Relaxed structures: GaP/In0.3125Al0.6875P on Al0.25Ga0.75P(001)

Each layer is strained to the substrate's lattice, and an alloy is one quasirandom cell.

Bulk In0.3125Al0.6875P, strained in its (001) plane (11 Al, 5 In and 16 P atoms), relaxed in r2SCAN+rVV10:
32
Lattice="7.6962 0 0 0 7.6962 0 0 0 11.4802" pbc="T T T"
In 0.01 3.882 0.718
Al 3.84 3.881 0.717
In 0.015 7.66 0.717
In 3.837 7.664 0.716
P 2.021 3.848 2.245
P 5.674 3.96 2.167
P 1.925 0.004 2.343
P 5.776 7.592 2.265
Al 1.937 1.945 3.671
In 5.76 1.95 3.665
Al 1.938 5.754 3.663
Al 5.76 5.751 3.659
P 3.862 5.769 5.046
P 7.684 5.756 5.028
P 0.094 1.933 5.141
P 3.752 1.927 5.158
Al 3.854 3.879 6.457
Al 7.69 3.876 6.459
Al 3.853 7.665 6.455
Al 7.69 7.662 6.457
P 5.768 3.847 7.85
P 1.926 3.959 7.778
P 1.935 7.588 7.796
P 5.757 0 7.867
In 1.947 1.937 9.246
Al 5.748 1.936 9.257
Al 1.943 5.76 9.25
Al 5.751 5.759 9.25
P 0.011 5.772 10.556
P 7.601 1.921 10.668
P 3.834 5.674 10.654
P 3.943 2.021 10.765

A superlattice of the two layers (15 Al, 24 Ga, 9 In and 48 P atoms), relaxed in r2SCAN:
96
Lattice="7.6962 0 0 0 7.6962 0 0 0 33.5057" pbc="T T T"
Ga 0.021 7.679 0.647
Ga 0.022 3.865 0.692
Ga 3.827 3.865 0.701
Ga 3.828 7.679 0.688
P 5.775 3.85 2.022
P 1.914 7.677 2.047
P 5.782 7.693 2.003
P 1.922 3.866 2.068
Ga 1.921 1.919 3.384
Ga 5.776 1.92 3.368
Ga 1.921 5.776 3.419
Ga 5.776 5.776 3.374
P 3.852 1.921 4.729
P 7.692 1.922 4.733
P 3.859 5.775 4.743
P 7.686 5.773 4.747
Ga 3.852 0.003 6.09
Ga 7.692 0.003 6.09
Ga 3.852 3.845 6.09
Ga 7.692 3.845 6.089
P 1.923 0 7.437
P 5.773 0.001 7.442
P 1.921 3.847 7.441
P 5.775 3.846 7.446
Ga 1.92 1.92 8.793
Ga 5.776 1.92 8.793
Ga 1.92 5.775 8.794
Ga 5.776 5.775 8.793
P 3.85 1.921 10.133
P 3.849 5.775 10.137
P 7.693 1.914 10.152
P 7.694 5.781 10.156
Ga 3.852 0.003 11.488
Ga 7.691 0.003 11.53
Ga 3.852 3.845 11.476
Ga 7.691 3.845 11.49
P 1.93 3.84 12.818
P 5.765 3.847 12.839
P 1.947 0.008 12.857
P 5.748 0.001 12.877
Ga 1.946 1.943 14.203
Ga 5.748 1.942 14.218
Ga 1.945 5.754 14.168
Ga 5.748 5.754 14.213
P 0.007 1.927 15.507
P 0.021 5.769 15.479
P 3.838 2.021 15.607
P 3.821 5.675 15.577
In 0.031 3.861 17.078
Al 3.817 3.863 17.075
In 0.037 7.683 17.069
In 3.816 7.684 17.072
P 5.674 3.942 18.493
P 2.022 3.844 18.617
P 5.777 7.607 18.589
P 1.924 0.007 18.713
Al 1.937 1.944 20.031
In 5.76 1.949 20.007
Al 1.938 5.755 20.015
Al 5.76 5.752 19.969
P 3.873 5.769 21.371
P 7.673 5.756 21.354
P 0.089 1.933 21.48
P 3.757 1.927 21.499
Al 3.858 3.882 22.782
Al 7.686 3.88 22.783
Al 3.857 7.661 22.779
Al 7.686 7.659 22.78
P 1.926 3.961 24.091
P 1.934 7.586 24.108
P 5.769 3.848 24.169
P 5.759 7.695 24.185
In 1.946 1.936 25.553
Al 5.751 1.936 25.565
Al 1.942 5.761 25.556
Al 5.753 5.76 25.557
P 3.836 5.675 26.948
P 0.011 5.772 26.855
P 7.599 1.919 26.973
P 3.946 2.02 27.066
In 0.007 3.885 28.493
Al 3.845 3.885 28.483
In 0.011 7.655 28.495
In 3.843 7.661 28.488
P 5.67 3.974 29.937
P 2.027 3.852 29.997
P 5.774 7.579 30.044
P 1.929 0.003 30.104
Al 1.943 1.951 31.411
In 5.756 1.955 31.41
Al 5.755 5.747 31.45
Al 1.943 5.751 31.411
P 0.012 5.746 32.778
P 3.838 5.765 32.815
P 0.098 1.947 32.853
P 3.75 1.931 32.891
